Relaxed crystal structures

AsCl2F (Pnma), relaxed in HSE06+D3:
{"group": "Pnma", "cell": {"a": 7.636, "b": 8.876, "c": 5.796}, "sites": [["As", "4c", 0.0123, 0.25, 0.0368], ["Cl", "8d", 0.1152, 0.0678, 0.2512], ["F", "4c", 0.1843, 0.25, 0.8404]]}

SbCl2F (Pnma), relaxed in HSE06+D3:
{"group": "Pnma", "cell": {"a": 7.509, "b": 8.616, "c": 5.995}, "sites": [["Sb", "4c", -0.0373, 0.25, 0.0131], ["Cl", "8d", 0.1072, 0.0564, 0.2431], ["F", "4c", 0.1605, 0.25, 0.8103]]}

SbICl2 (Pnma), relaxed in HSE06+D3:
{"group": "Pnma", "cell": {"a": 8.604, "b": 8.977, "c": 6.544}, "sites": [["Sb", "4c", -0.0153, 0.25, 0.0182], ["Cl", "8d", 0.1721, 0.0636, 0.1104], ["I", "4c", 0.0546, 0.25, 0.6133]]}

ICl3 (Pnma), relaxed in HSE06+D3:
{"group": "Pnma", "cell": {"a": 10.708, "b": 7.926, "c": 5.352}, "sites": [["I", "4c", 0.1658, 0.25, 0.4025], ["Cl", "4c", 0.0325, 0.25, 0.0655], ["Cl", "8d", 0.1548, 0.5598, 0.3777]]}

ICl3 (P212121), relaxed in HSE06+D3:
{"group": "P2_12_12_1", "cell": {"a": 11.023, "b": 7.987, "c": 5.49}, "sites": [["I", "4a", 0.162, 0.3099, 0.6766], ["Cl", "4a", 0.0272, 0.2545, 0.3538], ["Cl", "4a", 0.1783, 0.6321, 0.5488], ["Cl", "4a", 0.1489, 1.0313, 0.8144]]}

SbBrCl2 (Pnma), relaxed in HSE06+D3:
{"group": "Pnma", "cell": {"a": 8.164, "b": 9.043, "c": 6.347}, "sites": [["Sb", "4c", -0.0169, 0.25, 0.0207], ["Cl", "8d", 0.1771, 0.065, 0.1228], ["Br", "4c", 0.0583, 0.25, 0.6375]]}

YF3 (Pnma), relaxed in HSE06+D3:
{"group": "Pnma", "cell": {"a": 6.328, "b": 6.833, "c": 4.372}, "sites": [["Y", "4c", 0.3687, 0.25, 0.0605], ["F", "4c", 0.5233, 0.25, 0.5905], ["F", "8d", 0.1651, 0.0632, 0.3773]]}

SbICl2 (P21/m), relaxed in HSE06+D3:
{"group": "P2_1/m", "cell": {"a": 4.491, "b": 8.976, "c": 6.581, "beta": 110.29}, "sites": [["Sb", "2e", -0.0436, 0.25, 0.0057], ["Cl", "4f", 0.3432, 0.0657, 0.1955], ["I", "2e", 0.1087, 0.25, 0.6388]]}

SbICl2 (P21/c), relaxed in HSE06+D3:
{"group": "P2_1/c", "cell": {"a": 7.875, "b": 4.787, "c": 14.758, "beta": 114.35}, "sites": [["Sb", "4e", 0.1638, 0.0306, 0.4119], ["Cl", "4e", 0.1856, 0.745, 0.5495], ["Cl", "4e", 0.9109, 0.7385, 0.3068], ["I", "4e", 0.4278, 0.7378, 0.3736]]}
